Relaxed crystal structures

Zn3Al2Se6 (R3), relaxed in HSE06:
{"group": "R3", "cell": {"a": 6.913, "c": 19.367}, "sites": [["Zn", "9b", 0.0059, 0.315, 0], ["Al", "3a", 0, 0, 0.1651], ["Al", "3a", 0, 0, 0.5014], ["Se", "3a", 0, 0, 0.2901], ["Se", "3a", 0, 0, 0.6268], ["Se", "3a", 0, 0, 0.9476], ["Se", "9b", 0.0068, 0.3348, 0.1279]]}

Zn3Al2Se6 (C2), relaxed in HSE06:
{"group": "C2", "cell": {"a": 5.683, "b": 16.543, "c": 5.609, "beta": 90.13}, "sites": [["Al", "2b", 0, 0.5, 0.5], ["Al", "2a", 0, 0.6642, 0], ["Zn", "2b", 0, 0.1638, 0.5], ["Zn", "2a", 0, 0.3444, 0], ["Zn", "2b", 0, 0.8409, 0.5], ["Se", "4c", 0.2507, 0.0803, 0.2393], ["Se", "4c", 0.2527, 0.2509, 0.759], ["Se", "4c", 0.2574, 0.4263, 0.2473]]}

ZnAl2Se4 (I-4), relaxed in HSE06:
{"group": "I-4", "cell": {"a": 5.599, "c": 10.88}, "sites": [["Zn", "2a", 0, 0, 0], ["Al", "2b", 0, 0, 0.5], ["Al", "2c", 0, 0.5, 0.25], ["Se", "8g", 0.2616, 0.2507, 0.1315]]}

CuGaSe2 (I-42d), relaxed in HSE06:
{"group": "I-42d", "cell": {"a": 5.651, "c": 11.105}, "sites": [["Cu", "4a", 0, 0, 0], ["Ga", "4b", 0, 0, 0.5], ["Se", "8d", 0.2514, 0.25, 0.125]]}

CuZn2GaSe4 (I-4), relaxed in HSE06:
{"group": "I-4", "cell": {"a": 5.65, "c": 11.344}, "sites": [["Zn", "2a", 0, 0, 0], ["Ga", "2b", 0, 0, 0.5], ["Cu", "2c", 0, 0.5, 0.25], ["Zn", "2d", 0, 0.5, 0.75], ["Se", "8g", 0.2515, 0.2562, 0.1255]]}
